Relaxed structures: ZrTi2N

In ZrTi2N, a fraction x of the N atoms was replaced by C. Every composition used one cell of 12 atoms with 3 of these sites, and the atoms and the lattice relaxed.

ZrTi2N (C2/m), relaxed in r2SCAN (our DFT code):
{"group": "C2/m", "cell": {"a": 4.663, "b": 8.492, "c": 3.059, "beta": 90.09}, "sites": [["N", "2b", 0, 0.5, 0], ["Ti", "4h", 0, 0.3395, 0.5], ["Zr", "2a", 0, 0, 0]]}

ZrTi2N (C2/m), relaxed in PBEsol (our DFT code):
{"group": "C2/m", "cell": {"a": 4.608, "b": 8.42, "c": 3.035, "beta": 90.05}, "sites": [["N", "2b", 0, 0.5, 0], ["Ti", "4h", 0, 0.3389, 0.5], ["Zr", "2a", 0, 0, 0]]}

ZrTi2N (C2/m), relaxed in MS-PBEl (VASP):
{"group": "C2/m", "cell": {"a": 4.671, "b": 8.502, "c": 3.069, "beta": 90.08}, "sites": [["N", "2b", 0, 0.5, 0], ["Ti", "4h", 0, 0.3386, 0.5], ["Zr", "2a", 0, 0, 0]]}

ZrTi2N (C2/m), relaxed in HSE06 (our DFT code):
{"group": "C2/m", "cell": {"a": 4.658, "b": 8.446, "c": 3.048, "beta": 90.11}, "sites": [["N", "2b", 0, 0.5, 0], ["Ti", "4h", 0, 0.3406, 0.5], ["Zr", "2a", 0, 0, 0]]}

ZrTi2N (C2/m), relaxed in HISS (our DFT code):
{"group": "C2/m", "cell": {"a": 4.665, "b": 8.418, "c": 3.039, "beta": 90.07}, "sites": [["N", "2b", 0, 0.5, 0], ["Ti", "4h", 0, 0.3407, 0.5], ["Zr", "2a", 0, 0, 0]]}

Zr3Ti6CN2 (C2/m), relaxed in PBEsol (our DFT code):
{"group": "C2/m", "cell": {"a": 7.638, "b": 8.495, "c": 5.539, "beta": 93.93}, "sites": [["C", "2c", 0, 0, 0.5], ["N", "4i", 0.1661, 0.5, 0.1675], ["Ti", "4g", 0, 0.3403, 0], ["Ti", "8j", 0.1679, 0.1626, 0.6691], ["Zr", "2d", 0, 0.5, 0.5], ["Zr", "4i", 0.167, 0, 0.1652]]}

Zr3Ti6CN2 (C2/m), relaxed in MS-PBEl (VASP):
{"group": "C2/m", "cell": {"a": 7.731, "b": 8.579, "c": 5.611, "beta": 94.04}, "sites": [["C", "2c", 0, 0, 0.5], ["N", "4i", 0.166, 0.5, 0.1672], ["Ti", "4g", 0, 0.34, 0], ["Ti", "8j", 0.1677, 0.1627, 0.6692], ["Zr", "2d", 0, 0.5, 0.5], ["Zr", "4i", 0.1668, 0, 0.1657]]}

Zr3Ti6CN2 (C2/m), relaxed in HSE06 (our DFT code):
{"group": "C2/m", "cell": {"a": 7.683, "b": 8.539, "c": 5.585, "beta": 94.15}, "sites": [["C", "2c", 0, 0, 0.5], ["N", "4i", 0.1662, 0.5, 0.1671], ["Ti", "4g", 0, 0.3419, 0], ["Ti", "8j", 0.1675, 0.1609, 0.6691], ["Zr", "2d", 0, 0.5, 0.5], ["Zr", "4i", 0.1671, 0, 0.1653]]}

Zr3Ti6CN2 (C2/m), relaxed in HISS (our DFT code):
{"group": "C2/m", "cell": {"a": 7.68, "b": 8.507, "c": 5.584, "beta": 94.31}, "sites": [["C", "2c", 0, 0, 0.5], ["N", "4i", 0.166, 0.5, 0.1668], ["Ti", "4g", 0, 0.3419, 0], ["Ti", "8j", 0.1673, 0.1607, 0.669], ["Zr", "2d", 0, 0.5, 0.5], ["Zr", "4i", 0.1673, 0, 0.1648]]}

Zr3Ti6C2N (C2/m), relaxed in PBEsol (our DFT code):
{"group": "C2/m", "cell": {"a": 7.666, "b": 8.57, "c": 5.559, "beta": 93.94}, "sites": [["C", "4i", 0.1677, 0, 0.6662], ["N", "2b", 0, 0.5, 0], ["Ti", "4h", 0, 0.1638, 0.5], ["Ti", "8j", 0.1654, 0.3389, 0.1641], ["Zr", "2a", 0, 0, 0], ["Zr", "4i", 0.1665, 0.5, 0.6681]]}

Zr3Ti6C2N (C2/m), relaxed in HSE06 (our DFT code):
{"group": "C2/m", "cell": {"a": 7.712, "b": 8.633, "c": 5.595, "beta": 94.02}, "sites": [["C", "4i", 0.168, 0, 0.6666], ["N", "2b", 0, 0.5, 0], ["Ti", "4h", 0, 0.162, 0.5], ["Ti", "8j", 0.1659, 0.3406, 0.1641], ["Zr", "2a", 0, 0, 0], ["Zr", "4i", 0.1666, 0.5, 0.6683]]}

ZrTi2C (C2/m), relaxed in r2SCAN (our DFT code):
{"group": "C2/m", "cell": {"a": 4.706, "b": 8.758, "c": 3.092, "beta": 90.05}, "sites": [["C", "2b", 0, 0.5, 0], ["Ti", "4h", 0, 0.3389, 0.5], ["Zr", "2a", 0, 0, 0]]}

ZrTi2C (C2/m), relaxed in PBEsol (our DFT code):
{"group": "C2/m", "cell": {"a": 4.656, "b": 8.656, "c": 3.063, "beta": 90.02}, "sites": [["C", "2b", 0, 0.5, 0], ["Ti", "4h", 0, 0.3377, 0.5], ["Zr", "2a", 0, 0, 0]]}

ZrTi2C (C2/m), relaxed in MS-PBEl (VASP):
{"group": "C2/m", "cell": {"a": 4.713, "b": 8.762, "c": 3.103, "beta": 90.1}, "sites": [["C", "2b", 0, 0.5, 0], ["Ti", "4h", 0, 0.3381, 0.5], ["Zr", "2a", 0, 0, 0]]}

ZrTi2C (C2/m), relaxed in HSE06 (our DFT code):
{"group": "C2/m", "cell": {"a": 4.683, "b": 8.735, "c": 3.083, "beta": 90.01}, "sites": [["C", "2b", 0, 0.5, 0], ["Ti", "4h", 0, 0.3395, 0.5], ["Zr", "2a", 0, 0, 0]]}
